Relaxed structures from a DFT study of the aqueous equilibrium [SnF(H2O)3]⁺ ⇌ [SnF(OH)(H2O)2] + H⁺

They can include metastable forms and fragments. Learned potentials proposed many of the starting structures.

A dissolved species (1 F, 6 H, 3 O and 1 Sn atoms, charge +1, singlet), relaxed in B3LYP-D4 in a continuum of water:
11
pbc="F F F"
Sn 0.279 -0.448 -1.13
F -1.363 0.743 -1.354
O 0.208 0.085 1.157
O -1.474 -1.96 -0.256
O 1.348 1.781 -1.03
H 0.996 0.552 1.487
H 0.082 -0.677 1.75
H -2.11 -1.539 0.348
H -1.142 -2.739 0.223
H 0.902 2.427 -0.455
H 2.275 1.774 -0.739

A dissolved species (1 F, 8 H, 4 O and 1 Sn atoms, charge +1, singlet), relaxed in B3LYP-D4 in a continuum of water:
14
pbc="F F F"
Sn -0.091 -0.516 -0.34
F -0.082 1.126 0.883
O 0.768 -1.494 1.832
O -1.082 1.263 -1.85
O -2.363 -0.679 0.753
O 2.2 0.473 -0.81
H 1.345 -2.266 1.707
H 1.295 -0.865 2.353
H -0.641 2.126 -1.773
H -1.024 1.034 -2.793
H -2.753 0.188 0.954
H -3.019 -1.13 0.197
H 2.861 -0.19 -1.07
H 2.587 0.928 -0.042

A dissolved species (1 F, 10 H, 5 O and 1 Sn atoms, charge +1, singlet), relaxed in B3LYP-D4 in a continuum of water:
17
pbc="F F F"
Sn 0.373 0.278 0.023
F -1.569 -0.272 0.365
O -0.741 0.988 -2.243
O -0.018 -1.698 -1.854
O 0.289 0.682 2.542
O -0.6 2.585 0.37
O 0.701 -1.954 1.437
H -0.668 0.103 -2.647
H -0.169 1.56 -2.78
H -0.586 -2.42 -1.54
H 0.806 -2.13 -2.131
H 0.551 -0.184 2.899
H 0.966 1.303 2.858
H -0.926 2.948 -0.47
H 0.05 3.232 0.689
H 0.008 -2.61 1.26
H 1.532 -2.409 1.221

A dissolved species (1 F, 4 H, 2 O and 1 Sn atoms, charge +1, singlet), relaxed in B3LYP-D4 in a continuum of water:
8
pbc="F F F"
Sn -0.913 -1.268 -0.24
F -2.223 0.271 -0.054
O 0.267 0.203 -1.585
O 0.14 -0.303 1.583
H 0.234 0.667 1.579
H 1.183 -0.045 -1.804
H 0.299 1.134 -1.299
H 1.015 -0.659 1.821

A dissolved species with 12 outer waters (1 F, 30 H, 15 O and 1 Sn atoms, charge +1, singlet), relaxed in B3LYP-D4 in a continuum of water:
47
pbc="F F F"
Sn 1.582 -0.936 -2.239
F 0.432 0.591 -3.05
O 0.536 -0.672 -0.269
O -0.578 -2.183 -2.562
O 2.898 0.928 -1.444
H 0.878 -0.036 0.417
H 0.333 -1.547 0.19
H -1.327 -1.835 -2.017
H -0.416 -3.096 -2.231
H 2.402 1.711 -1.082
H 3.469 0.607 -0.701
O 0.083 -4.644 -1.447
H 0.941 -4.995 -1.733
H -0.526 -5.399 -1.488
O -2.616 1.375 -0.216
H -3.518 1.727 -0.253
H -2.681 0.44 -0.538
O -2.605 -0.826 3.397
H -2.143 -0.017 3.043
H -2.041 -1.147 4.116
O 0.004 -3.002 0.841
H -0.958 -2.939 1.052
H 0.057 -3.637 0.094
O -1.477 1.378 2.313
H -0.514 1.294 2.138
H -1.891 1.402 1.418
O -2.658 -2.541 1.33
H -3.292 -3.251 1.512
H -2.679 -1.936 2.122
O -0.752 2.65 -1.827
H -0.364 1.895 -2.325
H -1.445 2.239 -1.26
O 1.492 2.973 -0.369
H 1.832 3.898 -0.363
H 0.634 2.969 -0.872
O 2.452 5.564 -0.362
H 3.385 5.626 -0.624
H 2.42 5.974 0.517
O 1.207 1.155 1.569
H 1.387 1.922 0.964
H 2 1.04 2.113
O -2.69 -1.231 -1.052
H -2.738 -1.739 -0.201
H -3.524 -1.418 -1.51
O 4.42 -0.117 0.576
H 3.868 -0.74 1.076
H 4.721 0.525 1.238

A dissolved species with 12 outer waters (1 F, 32 H, 16 O and 1 Sn atoms, charge +1, singlet), relaxed in B3LYP-D4 in a continuum of water:
50
pbc="F F F"
Sn 1.145 -0.065 -1.719
F 0.848 1.458 -0.273
O 1.254 -1.363 0.495
O 0.25 1.584 -3.187
O -1.023 -0.586 -1.629
O 4.196 2.249 -1.974
H 1.513 -2.299 0.285
H 1.999 -0.99 1.037
H -0.607 2.025 -2.937
H 0.926 2.307 -3.308
H -1.648 0.059 -1.176
H -1.26 -1.5 -1.283
H 5.064 2.678 -2.024
H 3.95 2.268 -1.019
O -0.992 1.731 1.621
H -0.96 2.641 1.954
H -0.238 1.643 0.991
O 0.079 -4.877 2.003
H -0.345 -3.996 2.123
H 0.529 -5.059 2.842
O -1.682 -2.955 -0.659
H -2.633 -3.122 -0.741
H -1.519 -2.803 0.308
O -2.531 -0.324 2.775
H -3.296 -0.369 2.164
H -1.991 0.423 2.439
O 2.223 3.403 -3.465
H 2.961 3.039 -2.912
H 2.01 4.262 -3.069
O -0.92 -2.333 1.873
H -0.148 -1.848 1.496
H -1.516 -1.642 2.259
O 1.732 -3.987 -0.022
H 2.646 -4.28 0.115
H 1.214 -4.398 0.713
O 3.242 2.172 0.623
H 3.26 2.998 1.131
H 2.302 2.041 0.352
O -2.146 2.696 -2.58
H -2.459 2.189 -1.793
H -2.083 3.616 -2.282
O -2.696 1.095 -0.436
H -2.188 1.405 0.351
H -3.452 0.58 -0.073
O 3.319 -0.277 1.905
H 3.124 -0.176 2.849
H 3.364 0.643 1.551
O -4.596 -0.472 0.832
H -5.483 -0.127 1.022
H -4.742 -1.354 0.455

A dissolved species (1 F, 3 H, 2 O and 1 Sn atoms, singlet), relaxed in B3LYP-D4 in a continuum of water:
7
pbc="F F F"
Sn 1.354 0.138 0.195
F 0.71 1.848 1.146
O 0.335 0.812 -1.483
O -0.726 -0.767 0.971
H 0.523 0.266 -2.263
H -0.728 -1.736 1.06
H -1.468 -0.56 0.375

A dissolved species (1 F, 5 H, 3 O and 1 Sn atoms, singlet), relaxed in B3LYP-D4 in a continuum of water:
10
pbc="F F F"
Sn 0.529 -0.296 -0.525
F 0.227 1.738 -0.721
O -0.854 -0.25 1.039
O -1.541 -0.292 -2.067
O 2.219 0.579 1.218
H -0.988 -1.132 1.42
H -1.77 -1.192 -2.354
H -2.325 0.019 -1.584
H 1.758 0.971 1.979
H 2.746 -0.145 1.596

A dissolved species (1 F, 1 H, 1 O and 1 Sn atoms, singlet), relaxed in B3LYP-D4 in a continuum of water:
4
pbc="F F F"
Sn 0.809 0.071 -0.848
F -0.544 -1.332 -1.458
O -0.314 0.297 0.849
H 0.049 0.964 1.457

A dissolved species (1 F, 3 H, 2 O and 1 Sn atoms, singlet), relaxed in B3LYP-D4 in a continuum of water:
7
pbc="F F F"
Sn 0.103 -1.315 -0.371
F -1.888 -1.321 0.154
O -0.352 0.225 -1.685
O 0.305 0.374 1.326
H 0.405 0.456 -2.247
H 1.112 0.307 1.867
H 0.315 1.274 0.956

A dissolved species (1 F, 5 H, 3 O and 1 Sn atoms, singlet), relaxed in B3LYP-D4 in a continuum of water:
10
pbc="F F F"
Sn 0.538 -0.154 -0.573
F 0.486 1.836 -0.027
O -1.394 0.664 -2.077
O -0.949 -0.484 0.855
O 2.165 -0.186 1.432
H -1.64 -0.004 -2.738
H 2.547 -1.069 1.568
H -1.245 -1.408 0.851
H 1.692 0.008 2.259
H -2.2 0.797 -1.549

A dissolved species with 12 outer waters (1 F, 29 H, 15 O and 1 Sn atoms, singlet), relaxed in B3LYP-D4 in a continuum of water:
46
pbc="F F F"
Sn 1.805 -0.752 -0.347
F 1.254 1.246 -0.801
O 0.834 -0.466 1.514
O -0.559 -1.567 -0.946
O 3.712 0.435 0.745
H 0.382 -1.292 1.78
H -0.67 -1.989 -1.828
H -1.236 -0.842 -0.944
H 3.413 0.747 1.63
H 4.425 -0.229 0.916
O -3.732 -1.369 -2.543
H -4.235 -1.996 -2.001
H -3.347 -0.726 -1.902
O -0.967 -2.803 1.563
H -1.713 -2.279 1.933
H -0.896 -2.498 0.634
O -3.002 -1.11 2.532
H -3.05 -1.083 3.499
H -2.52 -0.285 2.274
O 2.275 1.182 2.961
H 2.384 1.004 3.906
H 1.66 0.483 2.591
O 5.639 -1.482 1.115
H 5.388 -2.109 1.813
H 6.5 -1.135 1.399
O -0.647 1.829 -2.614
H -0.498 1.174 -3.336
H 0.094 1.672 -1.987
O -1.504 0.926 1.528
H -1.367 1.878 1.749
H -0.603 0.506 1.505
O -0.981 3.589 2.02
H -1.458 4.164 1.403
H -0.059 3.524 1.655
O 1.548 3.153 1.116
H 1.857 2.6 1.865
H 1.439 2.505 0.385
O -1.359 -2.33 -3.472
H -1.412 -3.194 -3.907
H -2.287 -2.087 -3.214
O -2.393 0.477 -0.993
H -1.841 1.046 -1.587
H -2.145 0.727 -0.066
O -0.238 -0.078 -4.596
H 0.713 -0.238 -4.698
H -0.603 -0.927 -4.249

A dissolved species with 12 outer waters (1 F, 27 H, 14 O and 1 Sn atoms, singlet), relaxed in B3LYP-D4 in a continuum of water:
43
pbc="F F F"
Sn 1.741 -2.665 -1.011
F 0.319 -3.016 0.486
O 0.183 -1.911 -2.162
O 2.145 -0.601 -0.15
H 0.516 -1.45 -2.966
H 2.55 -0.59 0.765
H 1.486 0.151 -0.183
O 0.847 -0.026 3.678
H 0.862 0.146 4.632
H 0.308 0.702 3.275
O -0.733 -2.115 2.734
H -0.288 -2.453 1.919
H -0.122 -1.443 3.114
O 0.454 1.457 -0.187
H 0.111 1.755 0.685
H 0.641 2.251 -0.747
O 3.136 -0.608 2.322
H 2.357 -0.348 2.874
H 3.798 0.085 2.468
O -2.416 -0.268 1.51
H -1.903 -0.985 1.952
H -2.168 -0.337 0.557
O -0.725 1.703 2.285
H -1.168 2.474 2.67
H -1.445 1.061 2.034
O 1.211 -0.431 -4.34
H 0.762 0.448 -4.306
H 0.988 -0.79 -5.211
O -0.083 2.006 -4.101
H -1.011 1.743 -3.853
H -0.162 2.493 -4.935
O -1.523 -0.164 -1.129
H -0.856 0.497 -0.819
H -0.94 -0.889 -1.505
O 0.881 3.465 -1.975
H 0.573 2.989 -2.786
H 1.819 3.649 -2.131
O -2.501 1.118 -3.296
H -2.209 0.637 -2.474
H -3.099 1.814 -2.985
O -1.186 -4.127 4.557
H -1.039 -3.402 3.901
H -2.109 -4.026 4.832

A dissolved species with 12 outer waters (1 F, 31 H, 16 O and 1 Sn atoms, singlet), relaxed in B3LYP-D4 in a continuum of water:
49
pbc="F F F"
Sn -1.759 -0.034 0.743
F -1.065 1.934 0.877
O 0.062 -0.582 -0.165
O -0.307 -0.325 2.834
O -2.297 0.585 -1.661
O -2.415 -1.902 -2.696
H -0.062 -1.253 -0.869
H -0.849 -0.729 3.558
H 0.389 -0.984 2.591
H -2.44 -0.282 -2.126
H -3.148 1.089 -1.662
H -2.557 -2.009 -3.649
H -1.49 -2.214 -2.535
O -4.295 2.412 -1.34
H -4.726 2.778 -2.126
H -3.552 3.036 -1.136
O 1.408 -4.075 -0.162
H 0.875 -4.774 0.246
H 1.496 -3.376 0.534
O 1.038 1.964 3.514
H 0.529 1.138 3.325
H 1.415 1.831 4.397
O 1.576 1.078 -1.65
H 0.91 1.626 -2.119
H 1.026 0.523 -1.032
O 1.54 -1.923 1.558
H 2.439 -1.519 1.616
H 1.058 -1.394 0.854
O -1.907 -1.312 4.806
H -2.577 -1.91 4.438
H -1.449 -1.842 5.477
O -2.004 3.838 -0.757
H -1.664 3.197 -0.088
H -1.508 3.587 -1.563
O 3.995 -0.65 1.655
H 4.461 -0.777 2.495
H 3.694 0.295 1.668
O 2.994 1.886 1.601
H 2.308 1.958 2.312
H 3.624 2.599 1.782
O -0.615 2.42 -2.794
H -1.224 1.696 -2.503
H -0.723 2.483 -3.755
O 0.162 -2.643 -2.192
H 0.587 -3.217 -1.511
H 0.893 -2.135 -2.62
O 2.153 -1.055 -3.253
H 1.978 -0.224 -2.736
H 2.018 -0.811 -4.181
